Computed properties of AgAuCd4Ga2O8 (C2)

AgAuCd4Ga2O8 was derived from AgCd2GaO4 (I-42m; itself a constructed crystal) by rearranging the Ag and Cd atoms into a pattern of space group Aem2, then replacing 50% of the Ag by Au in an ordered pattern.

How was it computed?
r2SCAN: meta-GGA DFT (VASP), gave the structure
PBEsol: plane-wave DFT (VASP), relaxed for itself
SevenNet-0: machine-learned potential, relaxed for itself

Computing times, on virtual CPUs of a shared Intel Xeon server
Method | k-points | One run
r2SCAN (VASP) | 5×5×4 | 3.9 min on 8 CPUs
PBEsol (VASP) | 5×5×4 | 5.9 min on 2 CPUs
TPSS (VASP) | 5×5×4 | 7.4 min on 4 CPUs
SCAN+rVV10 (VASP) | 5×5×4 | 7.3 min on 4 CPUs
SevenNet-0 | n/a | under 1 s on 1 CPU
One run is the wall time to compute the 16-atom cell from scratch, at fixed geometry with those k-points, plus any analysis of its bands, orbitals and charges, which differs between methods.

A machine-learned potential finds that this structure, once disturbed, distorts and gains at least 43 meV per atom.

Where are the atoms?
Monoclinic, C2 (No. 5), with a = 6.857 Å, b = 10.220 Å, c = 6.884 Å, β = 90.1°
O 4c (0.252, 0.6472, 0.050), 4c (0.250, 0.1399, 0.512), 4c (0.026, 0.3533, 0.727), 4c (0.030, 0.8565, 0.271)
Ga 4c (0.250, 0.2509, 0.732)
Cd 4c (0.253, 0.2515, 0.223), 2b (0, 0.0044, 1/2), 2b (0, 0.5037, 1/2)
Au 2a (0, 0.4980, 0)
Ag 2a (0, 0.9949, 0)

Cd has 4 O at 2.16 to 2.29 Å; Ga has 4 O at 1.84 to 1.89 Å; Ag has 4 O at 2.33 to 2.35 Å.

What does the calculation predict?
Method | Formation energy (eV/atom) | Volume per atom (Å³)
r2SCAN | −1.160 | 15.08
PBEsol | −1.020 | 14.86
SevenNet-0 | −1.041 | 15.72

It has no band gap in r2SCAN.

What is known of its stability?
At 0 K, SevenNet-0 finds it unstable, with imaginary vibration at the zone centre (down to 84i cm⁻¹).